Relaxed structures: I4/mmm In(101) on P63/mcm Hf5Al3N(10-10)

10 cells of In(101) on 2 of Hf5Al3N(10-10), with [10-1] along [0001]; the film is strained by −2.3% and −2.9% in the plane and +4.3% along its normal. The learned potential PET-MAD placed the film on the substrate, for up to three pairs of terminations. DFT then relaxed up to 6 Å on each side of the interface, with the rest of the substrate held and the rest of the film rigid, and the same atoms of each slab alone.

The strained slab of I4/mmm In(101) alone (In50), relaxed in r2SCAN+rVV10:
50
Lattice="5.6287 0 0 0 16.0622 0 0 0 25.6" pbc="T T F"
In 0.464 0.888 7.107
In 3.274 2.497 7.108
In 0.457 4.101 7.107
In 3.272 5.71 7.108
In 0.461 7.313 7.108
In 3.279 8.922 7.108
In 0.468 10.525 7.109
In 3.284 12.133 7.107
In 0.47 13.737 7.107
In 3.282 15.346 7.106
In 4.282 0.885 9.957
In 1.466 2.488 9.957
In 4.278 4.098 9.958
In 1.461 5.7 9.957
In 4.274 7.311 9.957
In 1.459 8.913 9.958
In 4.274 10.524 9.957
In 1.463 12.126 9.957
In 4.279 13.736 9.956
In 1.467 15.338 9.956
In 2.361 0.882 12.793
In 5.175 2.488 12.793
In 2.361 4.095 12.793
In 5.175 5.701 12.793
In 2.361 7.307 12.793
In 5.175 8.913 12.793
In 2.361 10.519 12.793
In 5.175 12.126 12.793
In 2.361 13.732 12.793
In 5.175 15.338 12.793
In 0.508 0.874 15.565
In 3.322 2.481 15.565
In 0.508 4.087 15.565
In 3.322 5.693 15.565
In 0.508 7.299 15.565
In 3.322 8.905 15.565
In 0.508 10.512 15.565
In 3.322 12.118 15.565
In 0.508 13.724 15.565
In 3.322 15.33 15.565
In 4.284 0.877 18.343
In 1.47 2.483 18.343
In 4.284 4.089 18.343
In 1.47 5.696 18.343
In 4.284 7.302 18.343
In 1.47 8.908 18.343
In 4.284 10.514 18.343
In 1.47 12.12 18.343
In 4.284 13.727 18.343
In 1.47 15.333 18.343
